Relaxed structures: P63mc MoN(11-20) on P6/mmm HfB2(11-20)

1 cell of MoN(11-20) on 3 of HfB2(11-20), with [0001] along [1-100]; the film is strained by +5.0% and −3.7% in the plane and −0.3% along its normal. The learned potential PET-MAD placed the film on the substrate, for up to three pairs of terminations. DFT then relaxed up to 6 Å on each side of the interface, with the rest of the substrate held and the rest of the film rigid, and the same atoms of each slab alone.

The interface (48 B, 24 Hf, 40 Mo and 40 N atoms), relaxed in r2SCAN+rVV10:
152
Lattice="0 5.4261 0 -10.4261 0 0 0 0 40.32" pbc="T T F"
Hf -6.95 2.712 7.246
Hf -3.475 2.712 7.246
Hf 0 2.712 7.246
B -8.689 0.867 7.326
B -5.214 0.867 7.326
B -1.738 0.867 7.326
B -8.687 4.552 7.323
B -5.211 4.552 7.323
B -1.736 4.552 7.323
Hf -10.425 -0.001 8.827
Hf -6.949 -0.001 8.827
Hf -3.474 -0.001 8.827
B -8.688 1.81 8.834
B -5.213 1.81 8.834
B -1.738 1.81 8.834
B -8.687 3.615 8.836
B -5.212 3.615 8.836
B -1.736 3.615 8.836
B -8.688 0.905 10.414
B -5.212 0.905 10.414
B -1.737 0.905 10.414
Hf -6.951 2.714 10.393
Hf -3.476 2.714 10.393
Hf 0 2.714 10.393
B -8.687 4.521 10.414
B -5.212 4.521 10.414
B -1.736 4.521 10.414
Hf -6.951 0 11.969
Hf -3.475 0 11.969
Hf 0 0 11.969
B -8.688 1.809 11.969
B -5.213 1.809 11.969
B -1.738 1.809 11.969
B -8.688 3.617 11.969
B -5.213 3.617 11.969
B -1.738 3.617 11.969
B -8.693 0.904 13.549
B -5.223 0.905 13.521
B -1.718 0.906 13.534
Hf -10.421 2.713 13.545
Hf -6.96 2.714 13.531
Hf -3.472 2.714 13.521
B -5.221 4.524 13.524
B -1.723 4.524 13.533
B -8.695 4.521 13.554
Hf -3.469 0.008 15.052
B -8.697 1.805 15.124
B -5.232 1.809 15.064
B -1.714 1.811 15.095
B -8.691 3.613 15.146
B -5.223 3.615 15.084
B -1.72 3.617 15.104
Hf -6.952 5.424 15.1
Hf -0.003 5.422 15.142
B -5.218 0.899 16.634
Hf -3.475 2.728 16.589
B -5.223 4.514 16.634
B -8.686 0.877 16.692
B -1.727 0.901 16.693
Hf -6.924 2.707 16.704
B -8.672 4.521 16.743
B -1.75 4.537 16.696
Hf -0.034 2.727 16.762
B -8.718 1.796 18.147
B -5.131 1.813 18.128
Hf -3.542 5.42 18.086
B -1.877 1.865 18.165
B -5.173 3.522 18.245
B -1.859 3.571 18.239
Hf -6.851 0.03 18.314
B -8.587 3.609 18.295
Hf -0.101 0 18.478
N -4.881 4.253 19.527
Mo -3.527 2.467 19.597
Mo -8.506 1.852 20.225
N -6.786 0.686 20.35
N -1.04 0.42 20.395
Mo -8.28 4.501 20.493
Mo -2.761 4.905 20.546
N -9.941 3.276 20.586
N -3.998 0.763 21.356
Mo -5.861 4.582 21.435
N -2.213 3.122 21.637
Mo -0.291 1.843 21.675
N -9.152 0.432 21.811
Mo -5.575 1.892 21.823
N -7.38 3.117 21.768
Mo -0.556 4.522 21.863
N -6.534 0.506 23.11
Mo -3.252 1.846 23.094
N -4.794 3.36 23.087
N -1.34 0.629 23.177
Mo -8.411 1.838 23.247
Mo -2.858 4.506 23.215
Mo -8.08 4.558 23.185
N -9.95 3.249 23.257
N -3.954 0.387 24.544
Mo -5.465 1.873 24.533
N -9.166 0.338 24.609
N -7.343 3.105 24.612
N -2.144 3.056 24.567
Mo -5.832 4.58 24.648
Mo -0.596 4.571 24.574
Mo -0.264 1.843 24.657
N -6.569 0.617 26.003
N -1.353 0.613 26.012
Mo -8.434 1.813 25.971
Mo -3.217 1.813 26.039
N -9.973 3.32 26.016
N -4.755 3.318 25.996
Mo -2.874 4.525 25.954
Mo -8.089 4.525 26.059
N -3.944 0.334 27.436
N -9.179 0.38 27.438
Mo -5.472 1.862 27.435
Mo -0.284 1.872 27.436
N -7.341 3.046 27.436
N -2.159 3.11 27.438
Mo -5.818 4.582 27.43
Mo -0.637 4.59 27.44
Mo -3.224 1.819 28.828
Mo -8.091 4.53 28.82
N -6.552 0.601 28.865
N -1.346 0.607 28.876
Mo -8.426 1.818 28.934
N -9.982 3.317 28.87
N -4.763 3.313 28.865
Mo -2.894 4.533 28.947
N -9.151 0.336 30.328
N -3.94 0.419 30.318
Mo -5.509 1.868 30.264
Mo -0.289 1.858 30.292
N -2.167 3.048 30.334
N -7.382 3.132 30.315
Mo -5.815 4.582 30.261
Mo -0.606 4.572 30.291
N -6.612 0.578 31.679
N -1.374 0.59 31.718
Mo -8.374 1.823 31.703
N -9.943 3.304 31.714
N -4.708 3.289 31.681
Mo -2.947 4.542 31.71
Mo -3.121 1.857 32.012
Mo -8.194 4.57 32.002
Mo -0.309 1.819 32.93
Mo -5.59 1.859 32.892
Mo -0.578 4.528 32.932
Mo -5.73 4.57 32.893
N -9.295 0.43 33.12
N -4.112 0.411 33.116
N -7.204 3.128 33.114
N -2.022 3.142 33.122

The slab of P6/mmm HfB2(11-20) alone (48 B and 24 Hf atoms), relaxed in r2SCAN+rVV10:
72
Lattice="0 5.4261 0 -10.4261 0 0 0 0 24" pbc="T T F"
Hf -6.95 2.712 6.5
Hf -3.475 2.712 6.5
Hf 0 2.712 6.5
B -8.689 0.867 6.581
B -5.214 0.867 6.581
B -1.738 0.867 6.581
B -8.687 4.552 6.577
B -5.211 4.552 6.577
B -1.736 4.552 6.577
Hf -10.425 -0.001 8.081
Hf -6.949 -0.001 8.081
Hf -3.474 -0.001 8.081
B -8.688 1.81 8.088
B -5.213 1.81 8.088
B -1.738 1.81 8.088
B -8.687 3.615 8.09
B -5.212 3.615 8.09
B -1.736 3.615 8.09
Hf -6.951 2.714 9.648
Hf -3.476 2.714 9.648
Hf 0 2.714 9.648
B -8.688 0.905 9.669
B -5.212 0.905 9.669
B -1.737 0.905 9.669
B -8.687 4.521 9.668
B -5.212 4.521 9.668
B -1.736 4.521 9.668
Hf -6.951 0 11.224
Hf -3.475 0 11.224
Hf 0 0 11.224
B -8.688 1.809 11.224
B -5.213 1.809 11.224
B -1.738 1.809 11.224
B -8.688 3.617 11.224
B -5.213 3.617 11.224
B -1.738 3.617 11.224
B -8.688 0.907 12.791
B -5.213 0.907 12.791
B -1.738 0.907 12.791
Hf -6.951 2.713 12.778
Hf -3.475 2.713 12.778
Hf 0 2.713 12.778
B -8.688 4.519 12.791
B -5.213 4.519 12.791
B -1.738 4.519 12.791
Hf -6.951 0 14.346
Hf -3.475 0 14.346
Hf 0 0 14.347
B -8.688 1.804 14.359
B -5.213 1.804 14.359
B -1.738 1.804 14.359
B -8.688 3.623 14.359
B -5.213 3.623 14.359
B -1.738 3.623 14.359
B -8.688 0.895 15.95
B -5.213 0.895 15.949
B -1.738 0.895 15.95
B -8.688 4.531 15.95
B -5.213 4.531 15.949
Hf -6.951 2.713 15.955
Hf -3.476 2.713 15.955
Hf 0 2.713 15.955
B -1.738 4.531 15.95
B -8.688 1.849 17.432
B -5.213 1.849 17.432
B -1.738 1.849 17.432
B -8.688 3.576 17.432
B -5.213 3.576 17.432
B -1.738 3.575 17.432
Hf -6.95 0.001 17.553
Hf -3.476 0.001 17.553
Hf 0 0.001 17.553

The strained slab of P63mc MoN(11-20) alone (40 Mo and 40 N atoms), relaxed in r2SCAN+rVV10:
80
Lattice="0 5.4261 0 -10.4261 0 0 0 0 25.92" pbc="T T F"
N -6.664 0.47 6.614
N -1.452 0.471 6.613
N -9.843 3.184 6.616
N -4.637 3.183 6.612
Mo -8.465 1.776 6.719
Mo -3.254 1.776 6.722
Mo -8.048 4.486 6.725
Mo -2.831 4.494 6.715
Mo -5.522 1.733 7.841
Mo -0.297 1.74 7.832
Mo -5.776 4.445 7.826
Mo -0.576 4.455 7.848
N -9.206 0.222 7.944
N -3.987 0.213 7.932
N -7.308 2.926 7.936
N -2.096 2.937 7.938
Mo -8.438 1.67 9.344
Mo -3.223 1.673 9.313
Mo -8.077 4.386 9.315
Mo -2.86 4.384 9.346
N -6.511 0.431 9.356
N -1.301 0.442 9.36
N -9.997 3.149 9.361
N -4.788 3.152 9.357
N -9.132 0.201 10.791
N -3.928 0.234 10.797
Mo -5.465 1.705 10.816
Mo -0.244 1.708 10.829
N -7.376 2.949 10.801
N -2.159 2.911 10.786
Mo -5.839 4.42 10.829
Mo -0.621 4.422 10.817
N -6.562 0.465 12.22
N -1.346 0.462 12.23
Mo -8.426 1.661 12.189
N -9.966 3.168 12.233
N -4.748 3.167 12.214
Mo -2.867 4.374 12.172
Mo -3.21 1.661 12.256
Mo -8.082 4.374 12.277
Mo -5.811 4.43 13.648
N -9.171 0.228 13.655
N -3.937 0.183 13.654
Mo -5.465 1.711 13.653
Mo -0.276 1.721 13.654
N -7.334 2.894 13.653
N -2.152 2.959 13.656
Mo -0.63 4.439 13.658
Mo -3.216 1.667 15.046
Mo -8.084 4.379 15.038
N -6.545 0.449 15.082
N -1.339 0.456 15.094
N -9.975 3.166 15.088
N -4.755 3.161 15.083
Mo -8.419 1.667 15.151
Mo -2.887 4.382 15.165
N -9.144 0.184 16.545
N -3.933 0.268 16.535
Mo -5.502 1.716 16.481
Mo -0.282 1.706 16.509
N -7.375 2.981 16.533
Mo -5.807 4.43 16.479
Mo -0.598 4.42 16.509
N -2.16 2.897 16.552
N -6.605 0.427 17.897
N -1.367 0.439 17.936
Mo -8.367 1.672 17.921
N -4.7 3.138 17.899
N -9.936 3.153 17.931
Mo -2.939 4.391 17.927
Mo -3.113 1.706 18.23
Mo -8.187 4.418 18.22
Mo -5.582 1.708 19.109
Mo -0.302 1.667 19.147
Mo -5.723 4.419 19.111
Mo -0.57 4.377 19.15
N -9.288 0.278 19.337
N -4.105 0.26 19.334
N -7.197 2.977 19.331
N -2.015 2.99 19.339

The strained slab of P63mc MoN(11-20) alone (40 Mo and 40 N atoms), relaxed in r2SCAN+rVV10:
80
Lattice="0 5.4261 0 -10.4261 0 0 0 0 25.92" pbc="T T F"
N -5.764 2.203 6.637
N -0.569 2.205 6.65
N -8.969 4.921 6.634
Mo -7.585 0.87 6.748
Mo -2.354 0.905 6.749
Mo -7.152 3.579 6.747
Mo -1.952 3.617 6.749
N -3.743 4.916 6.65
Mo -4.63 0.939 7.816
Mo -10.099 3.659 7.806
Mo -9.848 0.937 7.949
Mo -4.891 3.647 7.923
N -8.311 2.448 7.954
N -3.109 2.453 7.972
N -6.423 5.16 7.952
N -1.2 5.168 7.975
Mo -7.539 0.989 9.347
Mo -1.985 3.715 9.349
Mo -2.332 1.001 9.352
N -5.627 2.209 9.383
N -0.429 2.261 9.389
Mo -7.187 3.704 9.352
N -9.098 4.911 9.38
N -3.898 4.97 9.389
Mo -9.795 0.968 10.775
N -8.246 2.449 10.814
N -3.034 2.451 10.82
Mo -4.953 3.68 10.81
N -6.501 5.165 10.822
N -1.275 5.161 10.818
Mo -4.577 0.962 10.884
Mo -10.155 3.677 10.883
Mo -2.317 1.008 12.248
Mo -7.563 1.016 12.258
N -5.678 2.232 12.255
N -0.444 2.186 12.253
Mo -7.209 3.724 12.254
Mo -1.972 3.715 12.253
N -3.841 4.898 12.253
N -9.085 4.963 12.255
Mo -4.587 0.951 13.63
Mo -10.146 3.665 13.647
Mo -9.802 0.952 13.735
N -8.282 2.469 13.678
N -3.066 2.465 13.688
Mo -4.93 3.665 13.714
N -6.468 5.17 13.672
N -1.259 5.172 13.691
Mo -7.537 1.004 15.117
Mo -2.329 1.01 15.131
N -5.657 2.199 15.113
N -0.449 2.233 15.119
Mo -7.196 3.717 15.124
Mo -1.987 3.722 15.132
N -9.076 4.91 15.122
N -3.87 4.948 15.116
Mo -9.803 0.957 16.519
Mo -4.595 0.961 16.544
Mo -10.147 3.671 16.545
Mo -4.935 3.67 16.52
N -8.255 2.449 16.557
N -3.05 2.455 16.555
N -6.483 5.169 16.553
N -1.265 5.167 16.553
Mo -2.282 1.021 18.049
N -5.701 2.23 17.95
N -0.485 2.219 17.953
N -9.042 4.945 17.952
N -3.829 4.934 17.951
Mo -7.498 1.02 18.068
Mo -7.246 3.73 18.054
Mo -2.032 3.73 18.051
Mo -9.819 1.024 19.184
Mo -4.61 1.024 19.166
Mo -10.13 3.737 19.169
Mo -4.922 3.737 19.177
N -8.4 2.45 19.329
N -3.194 2.45 19.318
N -6.34 5.162 19.324
N -1.121 5.163 19.317

The interface (48 B, 24 Hf, 40 Mo and 40 N atoms), relaxed in r2SCAN+rVV10:
152
Lattice="0 5.4261 0 -10.4261 0 0 0 0 40.32" pbc="T T F"
B -8.689 0.867 6.934
B -5.214 0.867 6.934
B -1.738 0.867 6.934
Hf -6.95 2.712 6.853
Hf -3.475 2.712 6.853
Hf 0 2.712 6.853
B -8.687 4.552 6.93
B -5.211 4.552 6.93
B -1.736 4.552 6.93
Hf -10.425 -0.001 8.434
Hf -6.949 -0.001 8.434
Hf -3.474 -0.001 8.434
B -8.688 1.81 8.441
B -5.213 1.81 8.441
B -1.738 1.81 8.441
B -8.687 3.615 8.444
B -5.212 3.615 8.444
B -1.736 3.615 8.444
B -8.688 0.905 10.022
B -5.212 0.905 10.022
B -1.737 0.905 10.022
Hf -6.951 2.714 10.001
Hf -3.476 2.714 10.001
Hf 0 2.714 10.001
B -8.687 4.521 10.021
B -5.212 4.521 10.021
B -1.736 4.521 10.021
Hf -6.951 0 11.577
Hf -3.475 0 11.577
Hf 0 0 11.577
B -8.688 1.809 11.577
B -5.213 1.809 11.577
B -1.738 1.809 11.577
B -8.688 3.617 11.577
B -5.213 3.617 11.577
B -1.738 3.617 11.577
B -8.684 0.904 13.132
B -1.752 0.905 13.145
Hf -6.941 2.712 13.138
Hf -3.481 2.712 13.141
Hf -0.005 2.711 13.13
B -8.683 4.52 13.143
B -5.205 4.521 13.145
B -5.205 0.904 13.155
B -1.751 4.522 13.15
Hf -6.925 0 14.706
B -8.681 1.805 14.675
B -5.198 1.808 14.742
B -1.763 1.808 14.713
B -8.683 3.614 14.701
B -5.199 3.623 14.716
B -1.757 3.618 14.722
Hf -3.483 5.424 14.729
Hf -0.013 5.421 14.684
B -8.676 0.883 16.202
B -1.781 0.888 16.284
Hf -6.91 2.714 16.285
Hf -3.479 2.723 16.335
Hf -0.035 2.721 16.261
B -8.671 4.518 16.27
B -5.179 4.537 16.322
B -1.772 4.525 16.333
B -5.185 0.901 16.372
B -8.668 1.832 17.586
Hf -0.04 0.06 17.78
B -1.793 1.841 17.76
B -8.799 3.613 17.762
B -5.157 3.584 17.785
B -5.221 1.872 17.902
B -1.747 3.589 17.874
Hf -6.826 5.373 17.939
Hf -3.451 5.425 18.093
Mo -8.428 2.132 19.61
N -6.977 3.618 19.609
N -10.254 0.836 19.771
Mo -1.461 1.849 19.812
Mo -8.834 4.735 19.838
Mo -6.055 1.871 20.497
N -2.588 0.54 20.731
N -4.425 3.189 20.95
N -7.717 0.605 20.991
N -9.546 3.273 21.042
Mo -5.853 4.606 20.985
Mo -0.662 4.756 21.032
N -5.145 0.767 22.219
Mo -3.239 1.95 22.227
N -1.749 3.369 22.176
Mo -3.59 4.686 22.209
N -10.354 0.701 22.407
N -6.953 3.438 22.351
Mo -8.759 4.698 22.42
Mo -8.522 1.991 22.452
N -2.555 0.53 23.701
Mo -1.027 2.004 23.73
N -4.283 3.239 23.695
Mo -5.831 4.738 23.67
Mo -0.635 4.694 23.743
N -7.689 0.515 23.79
Mo -6.189 2.01 23.76
N -9.574 3.224 23.784
N -10.343 0.748 25.139
Mo -8.456 1.97 25.139
N -1.73 3.473 25.145
N -5.134 0.75 25.159
Mo -3.25 1.955 25.202
N -6.94 3.469 25.155
Mo -8.804 4.669 25.181
Mo -3.605 4.678 25.159
N -7.746 0.54 26.581
N -2.502 0.476 26.578
Mo -6.224 2.02 26.583
Mo -0.979 2.012 26.573
N -9.532 3.19 26.579
N -4.34 3.236 26.581
Mo -5.871 4.728 26.579
Mo -0.633 4.719 26.578
N -10.347 0.75 28.017
N -5.13 0.748 27.997
Mo -3.248 1.955 27.955
N -6.944 3.473 28.004
N -1.727 3.469 28.014
Mo -8.808 4.669 27.972
Mo -3.591 4.669 28.04
Mo -8.463 1.955 28.06
N -7.735 0.49 29.435
N -2.544 0.54 29.448
Mo -6.173 1.999 29.422
N -9.538 3.241 29.432
N -4.311 3.204 29.442
Mo -0.673 4.719 29.433
Mo -1.011 2.028 29.466
Mo -5.843 4.73 29.457
N -10.318 0.748 30.827
Mo -8.487 1.942 30.834
N -6.952 3.461 30.828
N -5.103 0.728 30.908
N -1.748 3.451 30.907
Mo -8.783 4.657 30.861
Mo -3.592 4.659 30.915
Mo -3.252 1.95 31.004
N -2.413 0.492 32.185
Mo -0.924 1.927 32.166
Mo -6.192 2.043 32.205
N -4.426 3.209 32.179
Mo -5.917 4.623 32.168
Mo -0.661 4.772 32.209
N -7.685 0.511 32.26
N -9.59 3.22 32.262
N -10.226 0.747 33.545
Mo -8.441 2.03 33.474
N -7.031 3.454 33.542
Mo -8.825 4.741 33.462

The strained slab of P63mc MoN(11-20) alone (40 Mo and 40 N atoms), relaxed in r2SCAN+rVV10:
80
Lattice="0 5.4261 0 -10.4261 0 0 0 0 28" pbc="T T F"
N -10.269 0.754 7.028
N -7.097 3.466 7.033
Mo -8.511 2.074 7.09
Mo -8.849 4.787 7.089
N -7.71 0.561 8.339
Mo -6.278 2.055 8.3
N -9.653 3.274 8.335
Mo -0.66 4.771 8.287
N -2.486 0.58 8.366
Mo -1.032 1.999 8.403
N -4.453 3.291 8.373
Mo -5.906 4.707 8.41
Mo -3.297 2.014 9.569
Mo -3.639 4.722 9.64
N -10.362 0.814 9.747
N -5.16 0.804 9.678
Mo -8.532 2.018 9.706
N -7.001 3.524 9.745
N -1.775 3.522 9.68
Mo -8.835 4.732 9.691
N -2.607 0.611 11.126
Mo -6.234 2.063 11.142
Mo -1.071 2.076 11.098
N -4.334 3.289 11.127
Mo -5.876 4.788 11.098
Mo -0.696 4.774 11.146
N -7.79 0.574 11.151
N -9.566 3.3 11.155
N -10.382 0.813 12.558
N -5.173 0.814 12.578
Mo -8.485 2.028 12.58
Mo -3.289 2.02 12.621
N -6.979 3.534 12.574
N -1.77 3.537 12.564
Mo -8.844 4.733 12.6
Mo -3.662 4.742 12.561
N -2.541 0.54 13.997
N -7.786 0.605 14
Mo -6.263 2.085 14.002
Mo -1.018 2.076 13.992
N -9.571 3.255 13.998
N -4.379 3.3 13.999
Mo -5.91 4.793 13.998
Mo -0.672 4.783 13.997
N -10.386 0.814 15.436
N -5.169 0.813 15.416
Mo -3.287 2.019 15.374
N -6.983 3.537 15.423
N -1.766 3.534 15.432
Mo -8.847 4.733 15.391
Mo -8.502 2.02 15.479
Mo -3.631 4.733 15.459
Mo -6.213 2.063 16.841
N -7.774 0.554 16.854
N -2.583 0.605 16.867
Mo -1.05 2.093 16.884
N -9.578 3.305 16.851
N -4.35 3.269 16.861
Mo -5.882 4.795 16.876
Mo -0.712 4.783 16.852
N -10.358 0.812 18.246
N -6.991 3.526 18.247
N -5.143 0.792 18.327
Mo -8.527 2.007 18.253
N -1.788 3.515 18.326
Mo -8.823 4.722 18.28
Mo -3.631 4.723 18.334
Mo -3.291 2.014 18.423
N -2.453 0.557 19.604
Mo -0.964 1.991 19.584
Mo -6.232 2.108 19.624
N -4.465 3.273 19.598
Mo -5.956 4.687 19.587
Mo -0.7 4.836 19.628
N -7.724 0.575 19.679
N -9.63 3.284 19.681
Mo -8.48 2.095 20.893
Mo -8.864 4.805 20.881
N -10.266 0.812 20.964
N -7.07 3.519 20.961
